Relaxed surfaces of MgBCd (P-3m1)

Miller indices refer to the conventional cell with roughly a = 3.1 Å, c = 11.1 Å. A slab's termination, or an adsorbate's site, needn't be the most stable one. Unless it was free, the lattice is the bulk crystal's, which may come from another functional.

A (0001) slab (2 B, 2 Cd and 2 Mg atoms), relaxed in r2SCAN:
6
Lattice="3.1467 0 0 -1.5734 2.7251 0 0 0 22.5652" pbc="T T F"
Cd 1.573 0.908 7.078
Mg 0 0 9.629
B 1.573 0.908 11.275
B 0 1.817 11.29
Mg 0 0 12.936
Cd 0 1.817 15.487

A (10-13) slab (10 B, 10 Cd and 10 Mg atoms), relaxed in r2SCAN:
30
Lattice="3.1467 0 0 1.5734 13.4447 0 0 0 23.7365" pbc="T T F"
Mg 3.149 1.058 6.868
Cd 3.142 4.358 7.396
B 3.148 12.855 7.365
Cd 3.147 7.403 7.508
Mg 3.148 10.472 7.603
B 1.575 12.317 7.88
B 1.575 11.183 9.358
Cd 1.565 2.677 9.477
Mg 3.148 13.096 9.668
Cd 1.57 5.766 9.757
Mg 1.574 8.797 9.773
B 3.147 10.65 10.056
B 3.147 9.578 11.514
Cd 3.15 1.08 11.827
Mg 1.574 11.424 11.782
Cd 3.144 4.079 11.909
Mg 3.146 7.18 11.954
B 1.573 9.026 12.223
B 1.573 7.954 13.681
Mg 3.146 9.806 13.963
Cd 3.15 12.838 13.979
Mg 1.572 5.508 14.068
Cd 1.581 2.482 14.259
B 3.145 7.421 14.379
B 3.145 6.287 15.856
Mg 1.572 8.132 16.133
Cd 1.573 11.201 16.229
Cd 3.152 0.801 16.34
B 1.572 5.748 16.372
Mg 3.145 4.101 16.869

A (10-16) slab (14 B, 14 Cd and 14 Mg atoms), relaxed in r2SCAN:
42
Lattice="3.1467 0 0 0 19.5262 0 0 0 26.696" pbc="T T F"
Cd 0 2.043 7.472
Mg 0 4.954 8.441
Cd 1.573 19.292 8.651
Mg 1.573 8.993 8.944
B 0 7.274 8.96
B 1.573 6.612 9.29
Mg 1.573 2.722 9.934
Cd 0 17.047 9.951
B 1.573 5.085 10.349
Cd 1.573 11.791 10.321
B 0 4.365 10.831
Mg 0 6.77 11.238
Cd 1.573 14.731 11.195
Mg 0 0.46 11.255
B 0 2.856 11.825
Cd 0 9.64 11.95
B 1.573 2.072 12.256
Mg 1.573 17.646 12.562
Mg 1.573 4.482 12.747
Cd 0 12.481 12.944
B 1.573 0.526 13.131
B 0 19.259 13.565
Cd 1.573 7.304 13.752
Mg 0 15.303 13.949
Mg 0 2.139 14.134
B 0 17.713 14.44
Cd 1.573 10.145 14.746
B 1.573 16.929 14.871
Mg 1.573 19.325 15.441
Cd 0 5.054 15.501
Mg 1.573 13.015 15.458
B 1.573 15.42 15.865
B 0 14.7 16.347
Cd 0 7.994 16.375
Cd 1.573 2.738 16.745
Mg 0 17.063 16.762
B 0 13.172 17.406
B 1.573 12.511 17.736
Mg 0 10.792 17.752
Cd 0 0.493 18.045
Mg 1.573 14.831 18.255
Cd 1.573 17.742 19.224

A (01-15) slab (14 B, 14 Cd and 14 Mg atoms), relaxed in r2SCAN:
42
Lattice="3.1467 0 0 -1.5734 17.3084 0 0 0 28.1057" pbc="T T F"
Cd 1.573 3.369 7.387
Mg 0.001 1.033 8.585
Cd -0.001 5.497 8.845
B 1.574 16.009 9.009
Mg 0 14.235 9.062
B 0 16.588 9.36
Mg 1.573 3.168 10.348
Cd 1.573 7.515 10.412
B 1.573 0.769 10.524
Cd 1.573 12.029 10.546
B 0 1.399 11.067
Mg 1.573 16.264 11.321
Cd 0 9.727 11.837
Mg 0 5.268 11.943
B 0 2.837 12.215
Cd 0 14.013 12.499
B 1.574 3.53 12.75
Mg 1.573 1.102 12.964
Mg 1.573 7.459 13.487
B 1.573 5.007 13.792
Cd 1.573 11.787 13.767
B 0 5.72 14.313
Cd 1.574 16.248 14.338
Mg 0 3.267 14.619
Mg 0 9.624 15.142
B 0 7.196 15.356
Cd 0 14.023 15.607
B 1.573 7.89 15.891
Mg 1.573 5.458 16.162
Cd 1.574 1 16.269
Mg 1.573 11.771 16.785
B 1.573 9.328 17.039
B 0 9.958 17.582
Cd 1.574 16.006 17.56
Cd 0.001 3.211 17.694
Mg 0 7.558 17.757
B 0 11.447 18.746
Mg 0 13.8 19.044
B 1.573 12.026 19.096
Cd 1.575 5.23 19.26
Mg 1.573 9.694 19.521
Cd 0 7.358 20.719
